Relaxed structures: amorphous In46Ga27Zn27 oxide

A learned potential made each cell by melting and quenching, and DFT then relaxed it at 0 K.

A cell of the glass, with its volume free (Ga11In19O56Zn11), relaxed in r2SCAN+rVV10:
97
Lattice="10.7956 0 0 0 10.7956 0 0 0 10.7956" pbc="T T T"
Zn 0.03 2.49 0.033
O 4.387 8.953 0.212
O 7.344 10.458 0.295
Ga 4.011 10.752 0.329
Ga 4.547 4.686 0.378
In 1.382 5.331 0.393
O 8.097 7.6 0.438
Zn 6.412 1.638 0.612
O 2.303 0.484 0.662
O 10.424 0.687 0.726
O 0.793 8.878 0.804
O 6.05 3.686 0.918
O 5.5 6.282 0.856
Ga 8.783 0.148 1.296
O 8.46 4.67 1.277
O 4.969 0.926 1.548
O 0.578 3.673 1.474
O 3.113 4.61 1.553
O 0.196 6.464 1.703
Zn 4.417 7.765 1.675
O 8.065 1.789 1.816
Zn 1.074 0.313 2.15
In 7.48 8.21 2.296
In 6.768 4.94 2.524
In 9.924 4.992 2.663
O 8.812 9.706 2.668
In 0.957 8.008 2.844
Zn 2.091 3.174 2.875
O 5.634 8.599 2.951
O 3.001 7.497 3.099
Ga 4.569 1.006 3.307
Zn 3.364 5.567 3.304
O 8.216 6.491 3.342
Ga 7.614 1.841 3.556
O 0.548 9.854 3.637
O 3.346 10.473 3.596
O 1.077 1.647 3.698
O 3.821 2.589 3.773
O 5.219 5.502 3.756
O 7.437 3.596 4.048
O 6.192 0.819 4.223
In 4.205 8.751 4.446
O 10.218 4.164 4.52
O 2.26 4.541 4.497
Zn 9.541 10.055 4.461
O 0.07 6.96 4.567
O 8.796 1.092 4.81
Zn 10.465 2.196 4.84
In 1.783 0.046 5.047
In 8.917 7.042 5.316
Ga 5.693 5.766 5.485
In 3.5 3.158 5.741
O 5.337 7.567 5.736
In 8.559 4.051 5.829
In 0.923 5.448 5.845
O 8.647 8.991 5.906
O 7.411 5.805 6.076
O 3.148 9.553 6.1
In 6.862 0.864 6.207
O 0.35 9.994 6.514
O 2.314 1.454 6.566
O 4.757 4.672 6.665
O 10.262 2.556 6.782
O 4.934 1.861 6.875
O 7.474 2.79 7.01
O 9.83 5.493 6.971
O 2.082 6.801 6.965
Zn 1.665 8.634 7.133
O 5.741 10.087 7.171
O 2.009 4.038 7.284
Ga 5.863 8.226 7.333
Ga 9.554 9.692 7.429
Ga 1.101 2.437 7.629
In 3.787 0.166 7.657
O 8.313 0.283 7.814
In 3.345 5.6 8.13
In 5.804 3.274 8.206
Zn 8.932 2.088 8.274
O 7.286 8.359 8.533
O 4.853 7.22 8.568
Ga 9.464 5.169 8.758
O 2.446 9.594 8.755
O 10.197 9.221 9.1
O 0.861 1.647 9.237
O 7.588 5.189 9.243
In 6.781 10.376 9.171
O 4.418 4.211 9.397
O 4.829 0.478 9.5
O 9.517 3.441 9.598
O 7.092 2.302 9.662
Zn 3.308 8.109 9.682
O 10.678 6.049 9.773
In 6.584 6.938 9.939
In 0.946 10.437 10.04
O 2.796 6.288 10.082
Ga 7.8 3.81 10.6
In 10.07 7.802 10.71

A cell of the glass, with its volume free (Ga11In19O56Zn11), relaxed in r2SCAN+rVV10:
97
Lattice="10.7028 0 0 0 10.7028 0 0 0 10.7028" pbc="T T T"
O 0.668 10.685 0.036
O 4.47 6.998 0.077
O 6.651 9.163 0.084
In 10.017 1.718 0.469
O 5.838 4.294 0.53
Zn 2.413 6.737 0.579
O 6.206 1.338 0.76
In 8.06 7.691 0.836
O 3.041 4.79 1.008
Ga 0.128 9.047 1.033
O 8.658 3.27 1.178
In 2.382 0.465 1.343
O 0.753 7.336 1.413
In 4.841 8.746 1.405
In 7.691 10.674 1.463
In 4.949 5.775 1.795
O 9.145 9.166 1.972
In 6.562 3.037 2.071
O 8.742 6.152 2.077
O 6.331 7.447 2.247
Ga 2.134 3.903 2.315
O 9.485 1.09 2.405
O 3.469 7.188 2.496
O 1.101 9.885 2.504
O 1.826 2.1 2.57
O 0.384 4.421 2.643
O 3.824 10.274 2.652
In 10.599 6.398 3.047
O 6.447 10.177 3.088
O 4.88 2.4 3.279
In 9.626 3.078 3.306
O 6.077 4.897 3.329
Ga 5.062 0.64 3.535
Zn 10.229 10.46 3.565
O 7.688 2.724 3.831
In 7.48 6.379 3.773
O 2.994 4.296 3.931
In 2.438 9.194 3.938
O 1.186 7.458 4.393
In 3.224 6.368 4.517
In 2.056 2.347 4.708
Zn 5.067 3.851 4.692
Zn 5.697 9.078 4.705
O 9.284 5.742 4.76
O 10.682 2.314 4.968
O 3.99 8.309 4.988
O 2.213 0.261 5.116
Zn 7.006 1.682 5.267
O 7.189 7.96 5.296
O 10.392 9.669 5.278
O 5.403 0.322 5.383
O 4.771 5.579 5.765
In 8.567 9.43 6.117
O 1.992 5.819 6.222
O 5.9 2.94 6.276
Ga 0.966 7.322 6.273
O 8.236 0.811 6.398
O 3.117 2.727 6.431
Ga 9.222 5.473 6.615
Zn 6.098 6.778 6.587
Ga 1.414 10.41 6.673
In 9.794 2.051 6.851
O 7.437 5.368 7.022
In 4.539 1.272 7.14
In 3.388 4.687 7.16
O 1.718 8.696 7.177
O 10.254 4.033 7.278
O 10.182 6.942 7.353
O 0.114 0.477 7.795
Ga 6.429 3.889 7.793
O 2.844 0.193 8.009
O 5.583 7.899 8.139
O 8.262 9.121 8.087
O 5.063 5.075 8.527
O 5.825 0.17 8.612
O 5.158 2.559 8.789
O 7.848 3.253 8.851
Ga 0.546 4.189 8.892
O 2.36 4.338 8.911
Ga 6.625 9.26 8.876
Zn 2.754 9.008 8.966
Zn 9.656 10.109 9.071
Zn 1.702 1.212 9.217
Ga 0.018 7.113 9.229
Ga 5.617 6.576 9.438
Zn 7.007 1.621 9.527
O 1.806 7.405 9.533
O 0.336 2.543 9.635
O 10.209 5.411 9.807
O 7.38 6.434 9.997
In 4.018 3.686 10.142
Zn 4.701 0.634 10.206
O 8.567 0.569 10.22
O 9.81 8.418 10.172
In 8.27 4.64 10.407
O 3.129 1.797 10.59
O 3.587 9.748 10.689

A cell of the glass, with its volume free (Ga11In19O56Zn11), relaxed in r2SCAN+rVV10:
97
Lattice="10.693 0 0 0 10.693 0 0 0 10.693" pbc="T T T"
O 1.259 6.255 0.328
In 9.921 5.583 0.384
O 3.399 9.259 0.424
O 9.532 3.567 0.708
O 6.844 1.941 0.767
Zn 9.097 8.565 0.759
In 1.632 8.24 0.923
Zn 6.596 6.098 1.186
O 3.201 1.508 1.255
O 5.64 10.367 1.476
O 8.375 6.73 1.601
O 5.441 7.624 1.606
O 8.199 9.985 1.71
In 4.34 3.254 1.846
Ga 3.864 10.563 1.78
O 10.188 1.249 1.967
Zn 1.752 5.509 2.129
O 10.687 8.616 2.163
O 5.496 4.958 2.345
Ga 9.881 3.17 2.488
O 10.572 5.18 2.483
O 2.598 7.22 2.659
In 6.701 8.874 2.728
In 7.116 1.418 2.825
O 2.767 4.136 2.932
Zn 4.409 6.611 3.021
O 8.108 3.292 3.151
In 9.849 10.305 3.298
O 5.226 2.223 3.413
In 9.661 6.892 3.352
O 3.363 9.943 3.432
In 6.942 4.816 3.882
O 0.185 2.87 4.027
O 8.377 8.537 4.007
O 6.249 10.439 4.023
In 1.888 8.529 4.22
O 8.638 0.923 4.332
Ga 1.768 3.631 4.399
O 5.744 6.673 4.51
O 0.726 10.24 4.7
O 8.51 5.841 4.804
O 0.311 7.358 4.87
Ga 4.837 2.493 5.178
In 4.619 9.898 5.184
Zn 9.601 2.376 5.455
Zn 7.371 0.181 5.635
O 3.096 2.947 5.606
O 5.971 3.937 5.563
O 3.478 8.217 5.597
O 1.571 5.008 5.668
In 7.631 7.534 5.756
O 5.038 1.001 6.241
Zn 5.122 5.868 6.157
Ga 0.534 0.152 6.425
In 10.528 6.011 6.394
O 6.456 9.181 6.352
O 7.92 1.811 6.706
O 0.419 1.926 6.736
O 9.54 4.113 6.665
Ga 2.629 4.195 6.947
In 7.483 3.931 7.095
O 6.783 6.042 7.238
O 9.579 10.198 7.151
O 9.118 7.398 7.299
Zn 2.67 8.001 7.274
O 1.633 9.807 7.52
O 4.092 5.13 7.575
O 1.162 7.043 7.958
Ga 8.458 0.633 8.129
Zn 5.26 1.572 8.13
Zn 5.819 9.209 8.129
In 10.58 3.201 8.38
O 1.695 4.23 8.51
In 10.438 8.695 8.471
O 6.093 3.296 8.611
O 3.961 8.798 8.626
O 6.636 0.269 8.661
In 7.844 6.676 8.949
O 3.618 0.99 9.06
Ga 2.66 10.098 9.129
O 9.06 1.995 9.245
O 9.025 4.823 9.172
Ga 4.92 4.795 9.324
Zn 2.171 5.958 9.315
O 1.055 2.031 9.841
O 6.479 8.303 9.77
O 8.985 10.147 9.802
O 3.981 6.351 10.018
O 9.561 7.445 9.998
O 1.025 9.672 10.094
Ga 2.815 2.189 10.222
O 6.579 5.291 10.165
In 7.732 3.382 10.269
O 3.918 3.656 10.479
Ga 4.721 7.985 10.47
In 10.353 0.82 10.692
In 7.021 10.625 10.677

A cell of the glass, with its volume free (Ga12In20O60Zn12), relaxed in r2SCAN+rVV10:
104
Lattice="10.9051 0 0 0 10.9051 0 0 0 10.9051" pbc="T T T"
O 9.967 9.657 0.031
O 1.169 5.14 0.301
Ga 5.761 7.004 0.269
O 3.992 7.45 0.396
O 7.506 0.439 0.566
O 1.314 8.02 0.645
O 3.84 4.595 0.801
Ga 8.111 5.406 0.816
O 6.483 8.615 0.774
O 4.201 10.505 0.823
Zn 2.161 3.62 1.058
O 2.716 1.735 1.295
O 6.469 5.8 1.598
In 3.039 8.89 1.589
In 10.001 3.131 1.699
In 0.376 6.304 1.798
O 9.555 5.143 1.862
O 10.249 0.898 1.981
In 4.654 1.271 2.12
In 10.501 9.566 2.093
O 7.981 2.815 2.236
Ga 4.976 4.784 2.203
In 8.06 0.715 2.587
O 0.96 3.273 2.645
Zn 6.174 8.997 2.686
O 1.567 9.965 2.775
O 5.385 3.108 2.85
O 10.352 7.715 2.938
In 1.402 1.161 2.963
O 8.592 9.721 2.994
O 6.062 0.073 3.182
O 4.228 8.795 3.279
O 4.437 5.927 3.486
O 1.194 6.004 3.779
O 3.346 0.743 3.892
Ga 6.994 3.075 3.929
O 7.078 7.992 4.148
Ga 3.203 9.733 4.509
O 7.95 1.478 4.618
Ga 0.306 7.631 4.614
In 0.868 4.035 4.655
In 6.039 6.392 4.725
Ga 8.563 8.947 4.686
O 7.181 4.703 4.783
Zn 3.756 2.34 4.95
O 0.752 1.703 4.969
O 9.815 3.782 4.957
In 2.926 6.219 4.958
O 10.324 9.265 5.105
O 2.899 4.01 5.161
O 2.096 8.256 5.167
In 6.165 0.216 5.292
O 5.666 2.372 5.307
Zn 9.612 1.944 5.533
O 10.047 6.799 5.874
O 4.343 10.123 6.022
O 4.533 6.739 6.104
In 8.78 5.104 6.189
O 7.59 9.738 6.188
O 1.509 5.48 6.635
Ga 1.202 1.13 6.697
O 3.021 1.855 6.778
O 10.056 0.587 6.916
Zn 10.726 9.613 6.935
Ga 6.41 2.853 6.965
O 8.152 3.27 7.177
O 7.198 6.439 7.224
O 1.644 10.29 7.197
O 6.287 1.003 7.43
Zn 6.782 8.406 7.445
In 2.558 3.83 7.462
Zn 4.341 0.806 7.583
In 0.203 6.662 7.74
In 3.327 9.048 7.692
In 8.223 0.258 7.82
O 5.128 3.809 7.847
O 0.705 2.605 7.878
In 5.082 6.07 7.949
O 9.7 5.191 8.252
O 5.082 8.165 8.391
O 10.178 8.484 8.507
O 1.878 7.823 8.738
Zn 9.425 3.316 8.917
O 3.307 5.212 8.888
Zn 7.894 5.659 9.004
O 7.54 9.508 9.046
O 4.216 10.659 9.155
O 8.613 1.548 9.349
Ga 1.051 1.948 9.584
O 2.851 2.499 9.629
O 5.943 5.708 9.833
Ga 8.882 8.533 9.927
Zn 0.835 9.217 9.857
In 4.648 3.773 9.96
O 1.475 0.179 10.086
In 2.481 6.474 10.327
O 8.041 4.051 10.433
In 5.969 10.226 10.433
Ga 3.269 0.788 10.51
O 8.46 6.863 10.516
O 10.615 2.583 10.643
Zn 9.54 0.673 10.82
O 5.309 1.976 10.842
Zn 7.258 2.301 10.806

A cell of the glass, with its volume free (Ga11In19O56Zn11), relaxed in r2SCAN+rVV10:
97
Lattice="10.6783 0 0 0 10.6783 0 0 0 10.6783" pbc="T T T"
Ga 6.823 3.254 0.065
O 0.992 8.52 0.189
O 8.839 9.493 0.291
In 4.882 8.669 0.545
O 8.169 1.906 0.727
O 0.515 0.881 0.799
O 3.305 0.335 0.885
O 5.364 2.366 0.934
Zn 7.153 6.466 0.905
O 6.113 10.346 1.042
Zn 1.289 4.709 1.124
Ga 7.939 0.171 1.18
O 2.286 3.002 1.244
O 7.276 4.618 1.276
O 10.285 3.799 1.517
In 10.278 7.541 1.576
In 1.784 9.926 1.809
Zn 3.189 6.724 1.931
Zn 4.03 3.392 2.065
O 5.858 7.428 2.13
O 1.261 6.311 2.32
In 4.788 0.757 2.354
O 4.199 5.211 2.402
O 3.399 8.631 2.392
In 0.654 2.24 2.612
O 8.553 7.24 2.703
In 8.614 4.09 2.758
O 0.133 9.145 2.777
O 8.074 10.478 3.034
In 6.961 8.746 3.27
O 1.698 0.609 3.549
O 4.228 2.182 3.702
O 9.407 2.342 3.67
In 5.59 5.856 3.784
O 5.319 10.033 3.913
O 6.917 4.261 4.065
O 1.361 3.411 4.2
Zn 1.791 6.446 4.164
Ga 8.519 0.96 4.426
O 9.486 5.208 4.425
Ga 8.724 6.854 4.565
In 3.787 8.702 4.593
In 0.539 9.863 4.704
O 6.92 7.289 4.842
O 3.953 6.627 4.88
In 2.612 2.017 5.093
O 1.811 8.303 5.109
O 7.008 1.511 5.328
Zn 5.367 0.57 5.514
Ga 7.216 3.347 5.612
O 9.721 8.034 5.583
O 9.638 0.176 5.679
In 0.038 4.166 5.708
O 1.481 5.759 5.886
O 1.712 0.34 6.264
O 4.456 9.605 6.437
O 4.146 1.677 6.562
O 8.776 3.137 6.659
O 6.035 4.141 6.78
Zn 3.311 6.15 6.755
Zn 8.894 9.441 6.783
O 1.344 3.079 6.923
In 0.523 7.342 6.948
In 0.418 1.376 7.57
In 3.227 0.037 7.825
O 5.027 6.601 7.755
O 7.363 9.365 7.847
O 10.618 5.31 7.867
In 5.514 8.564 7.925
Ga 6.487 5.471 7.993
O 2.288 7.609 8.031
In 4.712 3.064 8.072
O 8.073 6.305 8.093
O 3.248 4.664 8.219
Ga 8.189 2.307 8.263
O 10.083 8.681 8.3
O 9.398 0.953 8.643
Ga 1.436 4.288 8.56
O 6.493 2.002 8.963
O 1.543 0.236 9.05
Ga 9.315 5.377 9.18
O 3.615 1.775 9.259
O 4.545 9.771 9.318
In 8.237 8.157 9.353
O 0.836 2.799 9.523
O 8.565 3.71 9.518
O 5.793 4.526 9.518
Zn 4.293 5.74 9.59
Ga 1.894 7.306 9.79
In 10.53 10.113 9.898
Zn 5.183 0.867 10.142
O 1.312 5.563 10.071
O 6.359 7.589 10.1
Ga 2.152 1.661 10.498
O 9.168 6.605 10.607
Zn 9.894 2.581 10.666
O 3.547 7.099 10.67

A cell of the glass, with its volume free (Ga11In19O56Zn11), relaxed in r2SCAN+rVV10:
97
Lattice="10.667 0 0 0 10.667 0 0 0 10.667" pbc="T T T"
O 10.103 10.151 0.145
O 3.939 5.307 0.242
O 2.248 10.555 0.385
O 8.451 7.338 0.5
In 10.139 6.044 0.568
Ga 5.229 3.881 0.716
Ga 2.419 4.125 0.705
Ga 4.12 7.05 0.833
In 8.454 0.647 0.904
O 6.962 2.355 0.976
O 5.779 7.909 0.989
O 1.397 2.512 1.119
Zn 3.276 1.432 1.249
Zn 0.898 9.195 1.168
In 7.208 6.25 1.644
Ga 5.941 9.746 1.6
O 8.892 4.591 1.695
O 1.107 5.114 1.655
O 4.779 0.472 1.966
O 3.778 3.361 2.026
O 7.735 9.882 2.227
Zn 10.581 3.37 2.259
O 6.03 4.684 2.297
O 3.584 6.862 2.58
O 9.24 1.763 2.675
In 7.573 3.163 2.9
O 0.627 9.936 2.888
Zn 2.023 5.848 3.255
Ga 4.62 4.151 3.544
O 7.297 7.103 3.548
O 5.642 9.37 3.647
Ga 7.499 8.921 3.761
Zn 9.874 0.241 3.945
In 4.881 0.697 4.06
O 5.772 2.725 4.162
O 0.143 3.737 4.202
In 4.701 7.553 4.212
Ga 1.875 9.786 4.205
O 2.779 0.801 4.259
O 2.913 4.332 4.35
O 8.337 4.378 4.546
O 0.838 6.634 4.486
Zn 9.94 5.649 4.57
In 1.835 2.599 4.839
O 5.113 5.452 4.859
O 2.999 8.492 4.861
O 8.557 9.785 4.914
O 0.14 1.4 5.4
Ga 9.54 2.958 5.402
In 7.108 5.956 5.392
O 0.647 9.386 5.583
O 8.106 1.904 5.909
O 5.989 7.712 5.93
O 8.96 6.838 5.979
O 5.207 0.998 6.084
Zn 3.566 4.858 6.219
In 1.538 7.578 6.236
In 6.303 2.796 6.424
O 2.348 3.291 6.78
In 8.528 8.93 6.766
In 0.765 0.122 7.038
O 9.869 3.508 7.194
O 7.316 4.846 7.236
O 3.292 6.54 7.203
Ga 4.853 7.597 7.385
O 4.033 9.209 7.462
Ga 5.379 10.496 7.456
O 4.838 3.977 7.595
O 0.695 6.108 7.625
In 9.23 5.777 7.823
Zn 0.876 4.05 7.912
O 6.858 9.539 7.902
O 9.567 10.508 7.876
In 8.75 1.749 8.013
O 1.333 8.927 8.203
O 6.801 2.163 8.451
In 3.402 2.587 8.487
O 8.891 7.814 8.538
O 1.664 1.226 8.559
Ga 6.059 5.033 8.596
O 4.419 0.68 8.809
O 5.857 6.882 8.758
In 2.112 6.525 9.161
In 2.988 9.807 9.237
Zn 10.352 8.833 9.336
O 2.033 4.314 9.468
O 9.608 4.868 9.625
In 7.161 8.344 9.723
Zn 5.903 1.387 10.023
O 3.416 7.895 10.039
O 9.339 2.003 10.077
O 6.596 4.698 10.315
In 0.62 1.196 10.38
O 4.268 2.592 10.398
Zn 8.309 3.664 10.537
O 0.753 7.569 10.649
O 6.705 10.296 10.571
